Relaxed point defects in CaSrSeTe (R3m)

Each is one defect in a periodic cell, named by the atoms that it adds and removes. Nearby atoms may have rearranged, and its site needn't be the most stable one. Unless it was free, the lattice is the bulk crystal's, which may come from another functional.

Sr in place of one Se atom (Ca21Se20Sr22Te21, charge +4), relaxed in r2SCAN+rVV10:
84
Lattice="-8.8526 -7.6665 0 2.2131 -11.4998 0 -4.4263 -2.5555 22.0937" pbc="T T T"
Ca -4.422 -15.329 0.146
Ca -6.635 -11.502 0.106
Ca -2.17 -11.489 0.098
Ca -8.846 -7.665 0.107
Ca -4.434 -7.703 0.098
Ca -0.021 -7.638 0.102
Ca -2.21 -3.83 0.107
Se -6.647 -14.043 1.649
Se -2.193 -14.046 1.647
Se -4.422 -10.233 1.639
Se 0.012 -10.217 1.637
Se -6.64 -6.404 1.648
Se -2.218 -6.384 1.638
Se 0.004 -2.557 1.639
Sr -2.21 -8.948 3.45
Sr -4.424 -5.111 3.448
Sr -6.642 -16.61 3.453
Sr -4.421 -12.775 3.455
Sr 0.01 -12.772 3.458
Sr -6.639 -8.951 3.457
Sr -0.001 -5.112 3.458
Te -4.424 -15.335 5.464
Te -6.64 -11.502 5.483
Te -2.21 -11.507 5.475
Te -8.846 -7.661 5.48
Te -4.427 -7.664 5.466
Te -0.007 -7.671 5.476
Te -2.213 -3.837 5.471
Ca -6.64 -14.064 7.236
Ca -8.858 -10.222 7.243
Ca -4.423 -10.219 7.239
Ca -0.003 -10.226 7.235
Ca -2.206 -14.075 7.252
Ca -6.627 -6.373 7.255
Ca -2.234 -6.389 7.255
Se -6.645 -16.571 8.93
Se -8.897 -12.808 8.912
Se -4.385 -12.805 8.911
Se 0.032 -12.8 8.934
Se -2.252 -8.967 8.931
Se -6.638 -8.897 8.91
Se -4.426 -5.111 9.009
Sr -6.644 -11.502 10.477
Sr -8.929 -15.384 10.599
Sr -4.458 -15.299 10.639
Sr -2.145 -11.534 10.598
Sr -4.448 -7.711 10.643
Sr -8.857 -7.589 10.598
Sr -2.166 -3.832 10.645
Te -6.946 -13.926 12.66
Te -4.398 -10.543 12.653
Te -8.599 -10.04 12.659
Te -8.858 -17.898 12.825
Te -2.182 -14.124 12.977
Te -2.312 -6.371 12.99
Te -6.593 -6.32 12.961
Ca -5.052 -14.955 14.536
Ca -10.439 -11.135 14.552
Ca -4.407 -8.408 14.55
Ca -8.919 -15.382 14.739
Ca -6.642 -11.491 14.694
Ca -2.138 -11.532 14.741
Ca -8.854 -7.584 14.733
Sr -4.452 -5.122 14.778
Se -8.873 -12.771 16.338
Se -4.409 -12.798 16.33
Se -6.617 -8.906 16.331
Se -6.606 -16.577 16.356
Se -11.043 -8.975 16.365
Se -2.244 -8.943 16.371
Sr -8.847 -17.885 18.232
Sr -6.606 -14.03 18.237
Sr -8.841 -10.254 18.243
Sr -4.456 -10.208 18.239
Sr -10.866 -14.169 18.346
Sr -2.207 -13.826 18.342
Sr -6.832 -6.501 18.348
Te -4.367 -15.359 20.173
Te -11.109 -11.53 20.179
Te -4.425 -7.612 20.18
Te -11.067 -19.075 20.3
Te -8.761 -15.369 20.297
Te -6.632 -11.498 20.261
Te -8.922 -7.714 20.301

Sr in place of one Se atom (Ca21Se20Sr22Te21, charge +3, atomic moments summing to 0.2 μB), relaxed in r2SCAN+rVV10:
84
Lattice="-8.8526 -7.6665 0 2.2131 -11.4998 0 -4.4263 -2.5555 22.0937" pbc="T T T"
Ca -4.423 -15.331 0.1
Ca -6.637 -11.497 0.083
Ca -2.192 -11.498 0.082
Ca -8.847 -7.669 0.081
Ca -4.43 -7.682 0.082
Ca -0.005 -7.652 0.083
Ca -2.206 -3.829 0.084
Se -2.203 -14.051 1.648
Se -6.641 -14.049 1.65
Se -4.424 -10.227 1.647
Se 0.009 -10.22 1.646
Se -6.639 -6.396 1.649
Se -2.213 -6.386 1.645
Se 0.005 -2.556 1.647
Sr -6.638 -16.608 3.445
Sr -4.423 -12.777 3.445
Sr 0.008 -12.776 3.446
Sr -6.638 -8.948 3.447
Sr -2.211 -8.947 3.442
Sr -4.425 -5.11 3.439
Sr 0 -5.112 3.447
Te -4.423 -15.333 5.469
Te -6.639 -11.5 5.481
Te -2.209 -11.508 5.476
Te -8.848 -7.661 5.48
Te -4.428 -7.663 5.468
Te -0.007 -7.67 5.476
Te -2.214 -3.837 5.471
Ca -6.641 -14.062 7.246
Ca -8.858 -10.221 7.25
Ca -4.423 -10.219 7.248
Ca -0.002 -10.225 7.248
Ca -2.205 -14.074 7.262
Ca -6.629 -6.374 7.263
Ca -2.234 -6.389 7.263
Se -6.642 -16.573 8.932
Se -8.894 -12.802 8.916
Se -4.39 -12.803 8.913
Se 0.03 -12.799 8.934
Se -2.25 -8.964 8.933
Se -6.638 -8.901 8.915
Se -4.427 -5.112 9.002
Sr -6.642 -11.502 10.511
Sr -8.923 -15.38 10.621
Sr -2.148 -11.535 10.621
Sr -8.859 -7.592 10.621
Sr -4.452 -15.301 10.666
Sr -4.446 -7.704 10.669
Sr -2.175 -3.831 10.669
Te -6.902 -13.949 12.674
Te -4.399 -10.497 12.669
Te -8.634 -10.063 12.673
Te -8.858 -17.896 12.822
Te -2.184 -14.093 12.944
Te -2.27 -6.389 12.95
Te -6.62 -6.341 12.933
Ca -5.026 -14.975 14.599
Ca -10.465 -11.154 14.613
Ca -4.41 -8.37 14.609
Ca -8.916 -15.381 14.75
Ca -6.64 -11.496 14.703
Ca -8.855 -7.585 14.746
Sr -4.442 -5.116 14.737
Ca -2.138 -11.533 14.751
Se -8.836 -12.772 16.342
Se -4.425 -12.766 16.337
Se -6.636 -8.945 16.337
Se -6.644 -16.578 16.362
Se -2.229 -8.975 16.371
Se -11.027 -8.948 16.366
Sr -8.848 -17.888 18.23
Sr -6.625 -14.033 18.242
Sr -8.835 -10.238 18.245
Sr -4.446 -10.222 18.245
Sr -10.997 -14.09 18.259
Sr -2.207 -13.976 18.262
Sr -6.706 -6.426 18.264
Te -4.405 -15.34 20.221
Te -11.077 -11.511 20.222
Te -4.422 -7.642 20.222
Te -11.064 -19.141 20.264
Te -8.829 -15.341 20.261
Te -6.633 -11.5 20.27
Te -8.866 -7.678 20.265

Sr in place of one Se atom (Ca21Se20Sr22Te21, charge +1, atomic moments summing to 0.3 μB), relaxed in r2SCAN+rVV10:
84
Lattice="-8.8526 -7.6665 0 2.2131 -11.4998 0 -4.4263 -2.5555 22.0937" pbc="T T T"
Ca -6.649 -18.506 0.042
Ca -4.421 -15.342 0.003
Ca -6.085 -11.847 0.034
Ca -4.423 -7.748 0.047
Ca -0.07 -7.619 0.049
Ca -2.784 -4.151 0.009
Ca -2.137 -11.454 0.051
Sr 0.003 -2.544 0.167
Se -6.598 -14.2 1.636
Se -2.306 -14.035 1.647
Se -6.552 -6.314 1.639
Se -4.318 -10.241 1.66
Se -0.053 -10.095 1.671
Se -2.279 -6.447 1.666
Sr -0.004 -12.747 3.432
Sr -6.67 -8.965 3.39
Sr 0.02 -5.135 3.43
Sr -6.621 -16.646 3.527
Sr -4.46 -12.779 3.523
Sr -2.222 -8.936 3.536
Sr -4.423 -5.092 3.534
Te -4.431 -15.332 5.525
Te -6.663 -11.486 5.496
Te -2.207 -11.518 5.493
Te -8.847 -7.695 5.498
Te -4.465 -7.677 5.485
Te 0.013 -7.653 5.495
Te -2.188 -3.819 5.483
Ca -2.2 -14.059 7.337
Ca -6.645 -14.044 7.342
Ca -8.856 -10.223 7.345
Ca -4.428 -10.226 7.323
Ca 0.003 -10.224 7.323
Ca -6.648 -6.399 7.339
Ca -2.22 -6.388 7.317
Se -6.644 -16.612 8.95
Se -4.423 -12.773 8.949
Se -2.213 -8.942 8.944
Se -4.424 -5.113 8.946
Se -8.859 -12.782 8.953
Se -0.003 -12.77 8.952
Se -6.633 -8.947 8.953
Sr -8.852 -15.334 10.728
Sr -4.426 -15.333 10.721
Sr -6.641 -11.499 10.727
Sr -2.215 -11.495 10.729
Sr -8.851 -7.671 10.726
Sr -4.425 -7.667 10.726
Sr -2.211 -3.831 10.724
Te -8.852 -17.89 12.833
Te -6.632 -14.053 12.829
Te -2.21 -14.061 12.825
Te -8.855 -10.23 12.833
Te -4.431 -10.218 12.831
Te -6.642 -6.382 12.826
Te -2.217 -6.39 12.827
Ca -8.848 -15.328 14.681
Ca -4.409 -15.328 14.693
Ca -11.073 -11.518 14.693
Ca -6.638 -11.501 14.684
Ca -2.219 -11.502 14.682
Ca -8.851 -7.672 14.682
Ca -4.44 -7.651 14.692
Se -6.605 -16.6 16.319
Se -8.851 -12.815 16.34
Se -4.397 -12.759 16.342
Se -11.076 -8.98 16.318
Se -6.673 -8.931 16.34
Se -2.24 -8.918 16.317
Se -4.428 -5.11 16.389
Sr -8.855 -17.886 17.971
Sr -11.054 -14.079 18.13
Sr -6.57 -14.032 18.068
Sr -2.197 -14.034 18.133
Sr -8.87 -10.298 18.066
Sr -4.48 -10.172 18.069
Sr -6.665 -6.39 18.126
Te -11.088 -18.955 20.081
Te -8.645 -15.418 20.088
Te -9.029 -7.8 20.076
Te -6.637 -11.494 20.189
Te -4.384 -15.333 20.316
Te -11.08 -11.544 20.32
Te -4.45 -7.631 20.32

Sr in place of one Te atom (Ca21Se21Sr22Te20, charge +2), loosely relaxed in r2SCAN+rVV10:
84
Lattice="-8.8526 -7.6665 0 2.2131 -11.4998 0 -4.4263 -2.5555 22.0937" pbc="T T T"
Ca -6.593 -11.474 0.028
Ca -2.197 -11.465 0.02
Ca -8.821 -7.672 0.023
Ca -4.435 -7.732 0.022
Ca -4.918 -15.358 0.24
Ca -1.725 -3.846 0.27
Se -2.213 -14.169 1.427
Se -4.4 -10.232 1.621
Se 0.006 -10.241 1.602
Se -6.652 -6.383 1.613
Se -2.217 -6.384 1.615
Se -6.799 -13.995 1.718
Se -8.702 -10.154 1.743
Sr -4.433 -5.116 3.425
Sr -6.686 -16.641 3.515
Sr -4.429 -12.775 3.458
Sr -0.004 -12.765 3.456
Sr -6.569 -8.914 3.526
Sr -2.194 -8.948 3.463
Sr -0.02 -5.102 3.587
Te -4.429 -15.341 5.435
Te -2.215 -11.509 5.446
Te -6.618 -11.493 5.486
Te -8.856 -7.684 5.472
Te -0.01 -7.678 5.501
Te -4.386 -7.638 5.475
Te -2.256 -3.811 5.464
Ca -6.629 -14.06 7.318
Ca -2.235 -14.052 7.318
Ca -8.857 -10.225 7.32
Ca -4.414 -10.211 7.318
Ca -0.003 -10.237 7.325
Ca -6.637 -6.39 7.312
Ca -2.213 -6.374 7.333
Se -6.635 -16.614 8.914
Se -8.85 -12.78 8.915
Se -4.426 -12.777 8.916
Se -0.005 -12.781 8.918
Se -6.64 -8.943 8.916
Se -2.213 -8.947 8.922
Se -4.432 -5.107 8.918
Sr -8.849 -15.343 10.704
Sr -4.428 -15.334 10.702
Sr -6.641 -11.506 10.697
Sr -2.211 -11.505 10.703
Sr -8.857 -7.667 10.705
Sr -4.433 -7.663 10.698
Sr -2.211 -3.833 10.699
Te -8.86 -17.894 12.819
Te -6.639 -14.069 12.801
Te -2.214 -14.069 12.784
Te -8.841 -10.222 12.788
Te -4.435 -10.237 12.773
Te -6.658 -6.383 12.809
Te -2.203 -6.392 12.777
Ca -8.853 -15.318 14.648
Ca -4.426 -15.322 14.642
Ca -11.033 -11.506 14.616
Ca -6.634 -11.524 14.643
Ca -2.255 -11.533 14.614
Ca -4.42 -7.682 14.584
Ca -8.863 -7.684 14.659
Se -4.352 -5.095 16.244
Se -8.836 -12.765 16.331
Se -4.423 -12.807 16.327
Se -11.1 -8.991 16.266
Se -6.629 -8.988 16.256
Se -2.294 -8.918 16.264
Se -6.648 -16.656 16.408
Sr -9.064 -17.95 17.87
Sr -6.437 -6.443 17.853
Sr -6.638 -14.052 18.071
Sr -2.197 -14.09 18.064
Sr -11.036 -14.044 18.062
Sr -8.862 -10.153 18.084
Sr -4.473 -10.247 18.069
Te -11.102 -19.218 20.178
Te -8.851 -15.482 20.21
Te -4.418 -15.476 20.205
Te -11.045 -11.499 20.199
Te -6.686 -11.513 20.187
Te -4.406 -7.668 20.183
Sr -6.62 -17.82 20.51
Ca -4.505 -10.247 22.087

Sr in place of one Te atom (Ca21Se21Sr22Te20, charge +4), loosely relaxed in r2SCAN+rVV10:
84
Lattice="-8.8526 -7.6665 0 2.2131 -11.4998 0 -4.4263 -2.5555 22.0937" pbc="T T T"
Ca -4.425 -15.319 0.041
Ca -6.631 -11.498 0.033
Ca -2.214 -11.482 0.037
Ca -8.835 -7.668 0.046
Ca -4.422 -7.664 0.028
Ca 0.002 -7.66 0.038
Ca -2.222 -3.833 0.041
Se -6.638 -14.046 1.625
Se -2.219 -14.044 1.624
Se -4.426 -10.209 1.623
Se 0.003 -10.217 1.622
Se -6.637 -6.387 1.629
Se -2.201 -6.38 1.621
Se 0.004 -2.56 1.621
Sr -6.653 -16.609 3.395
Sr -4.437 -12.757 3.394
Sr 0 -12.79 3.388
Sr -6.655 -8.949 3.398
Sr -2.198 -8.926 3.389
Sr -4.409 -5.104 3.382
Sr 0.018 -5.104 3.406
Te -4.42 -15.339 5.401
Te -2.197 -11.483 5.419
Te -4.443 -7.667 5.418
Te -6.65 -11.49 5.52
Te -8.894 -7.677 5.451
Te 0.003 -7.619 5.51
Te -2.168 -3.857 5.496
Ca -2.195 -14.053 7.117
Ca -6.556 -14.07 7.194
Ca -4.373 -10.194 7.176
Ca -0.027 -10.196 7.216
Ca -6.696 -6.404 7.152
Ca -2.293 -6.437 7.209
Ca -8.854 -10.187 7.296
Se -4.247 -12.855 8.83
Se -4.575 -5.192 8.79
Se -6.662 -16.533 8.887
Se 0.012 -12.734 8.939
Se -6.649 -8.921 8.926
Se -2.236 -8.916 8.941
Se -8.85 -12.526 9.46
Sr -6.2 -11.489 10.412
Sr -2.648 -3.816 10.394
Sr -8.841 -7.511 10.537
Sr -4.433 -15.373 10.644
Sr -4.481 -7.659 10.649
Sr -8.878 -15.385 10.657
Sr -2.16 -11.46 10.677
Te -8.789 -17.939 12.801
Te -6.541 -13.959 12.804
Te -2.153 -14.037 12.814
Sr -8.869 -11.955 12.771
Te -4.478 -10.186 12.813
Te -6.703 -6.442 12.811
Te -2.321 -6.311 12.803
Ca -8.878 -15.407 14.745
Ca -2.16 -11.466 14.745
Ca -4.422 -15.374 14.779
Ca -4.489 -7.672 14.773
Ca -8.847 -7.449 14.88
Ca -6.19 -11.511 15.008
Ca -2.654 -3.84 15.021
Se -8.851 -12.549 15.891
Se -11.033 -8.932 16.274
Se -6.671 -8.947 16.289
Se -2.218 -8.914 16.3
Se -6.667 -16.514 16.365
Se -4.255 -12.844 16.423
Se -4.57 -5.187 16.45
Sr -8.877 -17.875 18.209
Sr -11.085 -14.076 18.198
Sr -6.6 -14.035 18.223
Sr -8.853 -10.205 18.159
Sr -4.381 -10.191 18.235
Sr -2.18 -14.059 18.299
Sr -6.702 -6.409 18.266
Te -11.056 -19.152 20.248
Te -8.844 -15.306 20.191
Te -4.431 -15.329 20.248
Te -11.025 -11.524 20.203
Te -6.635 -11.48 20.188
Te -8.888 -7.679 20.227
Te -4.426 -7.654 20.229

Sr in place of one Te atom (Ca21Se21Sr22Te20, charge +3, atomic moments summing to 0.2 μB), loosely relaxed in r2SCAN+rVV10:
84
Lattice="-8.8526 -7.6665 0 2.2131 -11.4998 0 -4.4263 -2.5555 22.0937" pbc="T T T"
Ca -4.425 -15.317 0.038
Ca -6.633 -11.494 0.032
Ca -2.217 -11.481 0.031
Ca -8.842 -7.667 0.046
Ca -4.423 -7.663 0.032
Ca -0.002 -7.653 0.036
Ca -2.222 -3.826 0.038
Se -6.638 -14.044 1.624
Se -2.221 -14.044 1.622
Se -4.426 -10.212 1.624
Se -0.001 -10.213 1.62
Se -6.639 -6.383 1.628
Se -2.206 -6.375 1.623
Se 0.005 -2.554 1.624
Sr -6.651 -16.608 3.398
Sr -4.436 -12.761 3.4
Sr -0.003 -12.783 3.388
Sr -6.642 -8.942 3.406
Sr -2.204 -8.924 3.393
Sr -4.422 -5.099 3.395
Sr 0.015 -5.102 3.407
Te -4.439 -15.33 5.424
Te -2.2 -11.481 5.42
Te -8.88 -7.675 5.445
Te -4.428 -7.651 5.433
Te -6.647 -11.497 5.502
Te 0.004 -7.631 5.49
Te -2.185 -3.845 5.481
Ca -2.215 -14.039 7.149
Ca -6.605 -14.073 7.246
Ca -4.38 -10.191 7.19
Ca -0.013 -10.202 7.231
Ca -6.683 -6.393 7.191
Ca -2.246 -6.413 7.237
Ca -8.851 -10.198 7.279
Se -4.525 -5.152 8.827
Se -6.657 -16.613 8.93
Se -4.307 -12.824 8.864
Se -0.006 -12.735 8.896
Se -6.626 -8.91 8.891
Se -2.23 -8.92 8.938
Se -8.845 -12.65 9.244
Sr -2.527 -3.781 10.441
Sr -6.318 -11.444 10.461
Sr -8.862 -15.39 10.668
Sr -4.441 -15.372 10.655
Sr -2.165 -11.468 10.682
Sr -8.842 -7.678 10.657
Sr -4.469 -7.649 10.656
Te -8.805 -17.909 12.805
Te -6.562 -13.955 12.806
Te -2.198 -14.048 12.802
Te -4.425 -10.176 12.8
Te -6.673 -6.412 12.813
Te -2.296 -6.306 12.803
Sr -8.869 -11.901 12.883
Ca -8.867 -15.406 14.736
Ca -2.158 -11.468 14.723
Ca -4.435 -15.372 14.759
Ca -4.477 -7.664 14.754
Ca -8.842 -7.564 14.778
Ca -6.202 -11.464 14.962
Ca -2.642 -3.803 14.983
Se -8.849 -12.597 15.989
Se -6.663 -16.574 16.332
Se -11.052 -8.931 16.304
Se -6.645 -8.939 16.315
Se -2.217 -8.914 16.302
Se -4.285 -12.824 16.406
Se -4.55 -5.165 16.436
Sr -8.874 -17.876 18.188
Sr -11.071 -14.065 18.175
Sr -6.621 -14.044 18.181
Sr -8.85 -10.203 18.152
Sr -4.378 -10.184 18.227
Sr -6.7 -6.403 18.238
Sr -2.195 -14.046 18.28
Te -8.847 -15.307 20.19
Te -4.441 -15.324 20.236
Te -11.031 -11.514 20.203
Te -6.639 -11.485 20.187
Te -8.884 -7.677 20.226
Te -4.424 -7.641 20.225
Te -11.055 -19.149 20.251

Sr in place of one Te atom (Ca21Se21Sr22Te20, charge +1, atomic moments summing to 0.3 μB), relaxed in r2SCAN+rVV10:
84
Lattice="-8.8526 -7.6665 0 2.2131 -11.4998 0 -4.4263 -2.5555 22.0937" pbc="T T T"
Ca -6.598 -11.475 0.024
Ca -2.201 -11.466 0.013
Ca -8.826 -7.678 0.021
Ca -4.438 -7.729 0.03
Ca -4.897 -15.35 0.23
Ca -1.744 -3.847 0.258
Se -2.21 -14.154 1.447
Se -4.401 -10.236 1.619
Se 0.005 -10.242 1.599
Se -6.657 -6.385 1.609
Se -2.217 -6.39 1.611
Se -6.794 -13.998 1.711
Se -8.706 -10.159 1.733
Sr -4.428 -12.785 3.438
Sr -0.003 -12.771 3.435
Sr -2.196 -8.951 3.445
Sr -4.433 -5.115 3.404
Sr -6.684 -16.639 3.493
Sr -6.574 -8.916 3.498
Sr -0.021 -5.1 3.558
Te -4.428 -15.343 5.439
Te -6.616 -11.493 5.484
Te -2.217 -11.508 5.451
Te -8.855 -7.682 5.472
Te -0.011 -7.675 5.497
Te -4.391 -7.639 5.476
Te -2.256 -3.813 5.468
Ca -6.629 -14.062 7.305
Ca -2.235 -14.054 7.309
Ca -8.855 -10.228 7.307
Ca -4.415 -10.212 7.308
Ca -0.004 -10.238 7.311
Ca -6.638 -6.393 7.302
Ca -2.213 -6.378 7.322
Se -6.637 -16.614 8.919
Se -8.849 -12.78 8.92
Se -4.427 -12.776 8.92
Se -0.004 -12.78 8.921
Se -6.641 -8.942 8.92
Se -2.212 -8.946 8.927
Se -4.432 -5.108 8.922
Sr -8.849 -15.344 10.703
Sr -4.428 -15.335 10.701
Sr -6.642 -11.503 10.697
Sr -2.211 -11.505 10.7
Sr -8.857 -7.668 10.704
Sr -4.432 -7.665 10.697
Sr -2.211 -3.834 10.698
Te -8.86 -17.895 12.814
Te -6.639 -14.066 12.796
Te -2.214 -14.066 12.783
Te -8.844 -10.221 12.789
Te -4.434 -10.235 12.773
Te -6.655 -6.384 12.803
Te -2.203 -6.391 12.776
Ca -11.035 -11.508 14.637
Ca -2.253 -11.532 14.631
Ca -4.419 -7.681 14.603
Ca -8.849 -15.321 14.662
Ca -4.429 -15.326 14.656
Ca -6.635 -11.526 14.658
Ca -8.862 -7.681 14.674
Se -4.36 -5.097 16.248
Se -8.835 -12.764 16.331
Se -4.425 -12.805 16.324
Se -11.102 -8.985 16.267
Se -6.627 -8.985 16.257
Se -2.283 -8.92 16.264
Se -6.646 -16.643 16.382
Sr -9.05 -17.945 17.901
Sr -6.447 -6.441 17.885
Sr -6.637 -14.063 18.095
Sr -2.203 -14.094 18.083
Sr -11.036 -14.049 18.082
Sr -8.863 -10.152 18.096
Sr -4.466 -10.246 18.084
Te -11.105 -19.219 20.18
Te -8.85 -15.467 20.207
Te -4.42 -15.465 20.204
Te -11.043 -11.493 20.196
Te -6.685 -11.505 20.187
Te -4.4 -7.668 20.183
Sr -6.62 -17.84 20.528
Ca -4.496 -10.241 22.089

Ca in place of one Se atom (Ca22Se20Sr21Te21, charge +2), relaxed in r2SCAN+rVV10:
84
Lattice="-8.8526 -7.6665 0 2.2131 -11.4998 0 -4.4263 -2.5555 22.0937" pbc="T T T"
Ca -6.638 -18.561 0.028
Ca -4.431 -15.333 0.017
Ca -6.113 -11.802 0.023
Ca -2.749 -4.134 0.027
Ca -2.155 -11.455 0.061
Ca -4.418 -7.738 0.061
Ca -0.066 -7.644 0.059
Se -6.621 -14.111 1.652
Se -2.277 -14.05 1.658
Se -4.36 -10.249 1.678
Se -0.003 -10.152 1.682
Se -2.267 -6.428 1.677
Se -6.606 -6.341 1.659
Sr 0.011 -12.785 3.449
Sr -6.643 -8.952 3.449
Sr -0.002 -5.101 3.448
Sr -2.211 -8.942 3.541
Sr -6.621 -16.599 3.552
Sr -4.428 -12.796 3.552
Sr -4.443 -5.102 3.552
Te -4.424 -15.333 5.541
Te -6.659 -11.491 5.473
Te -2.188 -11.514 5.491
Te -8.852 -7.686 5.47
Te -4.449 -7.68 5.494
Te 0.002 -7.639 5.495
Te -2.198 -3.824 5.473
Ca -8.853 -10.221 7.348
Ca -4.43 -10.232 7.345
Ca 0.009 -10.221 7.345
Ca -2.219 -6.381 7.346
Ca -2.197 -14.057 7.359
Ca -6.645 -14.039 7.358
Ca -6.65 -6.401 7.357
Se -6.643 -16.612 8.946
Se -4.423 -12.774 8.948
Se -6.641 -8.947 8.949
Se -2.213 -8.945 8.937
Se -4.425 -5.114 8.945
Se -8.855 -12.774 8.95
Se 0.004 -12.776 8.95
Sr -8.855 -15.334 10.735
Sr -4.426 -15.334 10.732
Sr -6.637 -11.498 10.736
Sr -2.213 -11.495 10.736
Sr -8.854 -7.667 10.739
Sr -4.424 -7.668 10.735
Sr -2.215 -3.837 10.737
Te -8.852 -17.891 12.832
Te -6.633 -14.053 12.831
Te -2.212 -14.059 12.826
Te -8.856 -10.23 12.834
Te -4.433 -10.218 12.831
Te -6.641 -6.384 12.826
Te -2.216 -6.389 12.83
Ca -8.852 -15.333 14.669
Ca -4.41 -15.334 14.679
Ca -11.077 -11.515 14.682
Ca -6.638 -11.501 14.673
Ca -2.217 -11.502 14.668
Ca -8.851 -7.668 14.671
Ca -4.437 -7.652 14.677
Se -6.61 -16.596 16.327
Se -8.855 -12.811 16.338
Se -4.399 -12.767 16.34
Se -11.073 -8.977 16.327
Se -6.666 -8.93 16.34
Se -2.244 -8.924 16.325
Se -4.429 -5.115 16.397
Sr -8.855 -17.885 17.976
Sr -4.479 -10.198 18.05
Sr -11.044 -14.082 18.099
Sr -6.589 -14.022 18.052
Sr -2.203 -14.029 18.102
Sr -8.851 -10.285 18.05
Sr -6.675 -6.397 18.099
Te -11.092 -18.973 20.111
Te -8.663 -15.405 20.117
Te -9.013 -7.793 20.113
Te -6.638 -11.496 20.216
Te -4.399 -15.337 20.318
Te -11.078 -11.535 20.321
Te -4.445 -7.649 20.319
Ca -4.429 -5.114 21.884

Ca in place of one Se atom (Ca22Se20Sr21Te21, charge +4), relaxed in r2SCAN+rVV10:
84
Lattice="-8.8526 -7.6665 0 2.2131 -11.4998 0 -4.4263 -2.5555 22.0937" pbc="T T T"
Ca -4.425 -15.331 0.145
Ca -6.639 -11.5 0.11
Ca -2.177 -11.492 0.107
Ca -8.851 -7.667 0.108
Ca -4.436 -7.699 0.104
Ca -0.02 -7.642 0.105
Ca -2.211 -3.831 0.109
Se -4.425 -10.231 1.647
Se 0.011 -10.218 1.647
Se -2.217 -6.385 1.646
Se 0.002 -2.556 1.644
Se -6.65 -14.045 1.655
Se -2.197 -14.048 1.653
Se -6.641 -6.405 1.654
Sr -6.639 -16.61 3.457
Sr -4.423 -12.777 3.455
Sr 0.01 -12.776 3.46
Sr -6.638 -8.952 3.459
Sr -2.212 -8.947 3.452
Sr -4.423 -5.111 3.451
Sr -0.005 -5.108 3.46
Te -4.421 -15.334 5.474
Te -6.639 -11.502 5.483
Te -2.211 -11.507 5.478
Te -8.843 -7.661 5.482
Te -4.425 -7.662 5.475
Te -0.007 -7.668 5.479
Te -2.215 -3.835 5.481
Ca -6.639 -14.059 7.236
Ca -8.853 -10.222 7.239
Ca -4.425 -10.221 7.238
Ca 0.001 -10.225 7.232
Ca -2.209 -14.072 7.257
Ca -6.625 -6.378 7.258
Ca -2.229 -6.384 7.258
Se -6.632 -16.584 8.926
Se -8.881 -12.804 8.92
Se -4.389 -12.794 8.917
Se 0.022 -12.795 8.928
Se -2.239 -8.954 8.925
Se -6.643 -8.909 8.92
Se -4.425 -5.111 9.025
Sr -6.636 -11.505 10.515
Sr -8.887 -15.388 10.594
Sr -4.47 -15.288 10.632
Sr -2.153 -11.504 10.595
Sr -4.443 -7.728 10.633
Sr -8.878 -7.609 10.594
Sr -2.151 -3.817 10.631
Te -6.886 -13.96 12.689
Te -4.397 -10.484 12.684
Te -8.634 -10.062 12.682
Te -8.854 -17.897 12.829
Te -2.182 -14.032 12.935
Te -6.666 -6.364 12.938
Te -2.212 -6.417 12.929
Ca -4.421 -5.11 14.14
Ca -5.015 -14.981 14.624
Ca -10.463 -11.151 14.628
Ca -4.431 -8.361 14.628
Ca -6.64 -11.504 14.7
Ca -8.885 -15.395 14.763
Ca -2.143 -11.492 14.764
Ca -8.887 -7.603 14.766
Se -4.415 -12.772 16.347
Se -6.648 -8.942 16.349
Se -6.634 -16.586 16.38
Se -8.853 -12.785 16.35
Se -11.048 -8.956 16.382
Se -2.236 -8.947 16.384
Sr -8.851 -17.887 18.259
Sr -10.897 -14.149 18.328
Sr -6.614 -14.028 18.259
Sr -2.212 -13.856 18.328
Sr -8.844 -10.256 18.263
Sr -4.46 -10.215 18.262
Sr -6.811 -6.494 18.326
Te -4.379 -15.361 20.185
Te -11.112 -11.528 20.192
Te -4.426 -7.615 20.191
Te -11.071 -19.097 20.303
Te -8.785 -15.357 20.301
Te -6.636 -11.502 20.277
Te -8.908 -7.708 20.304
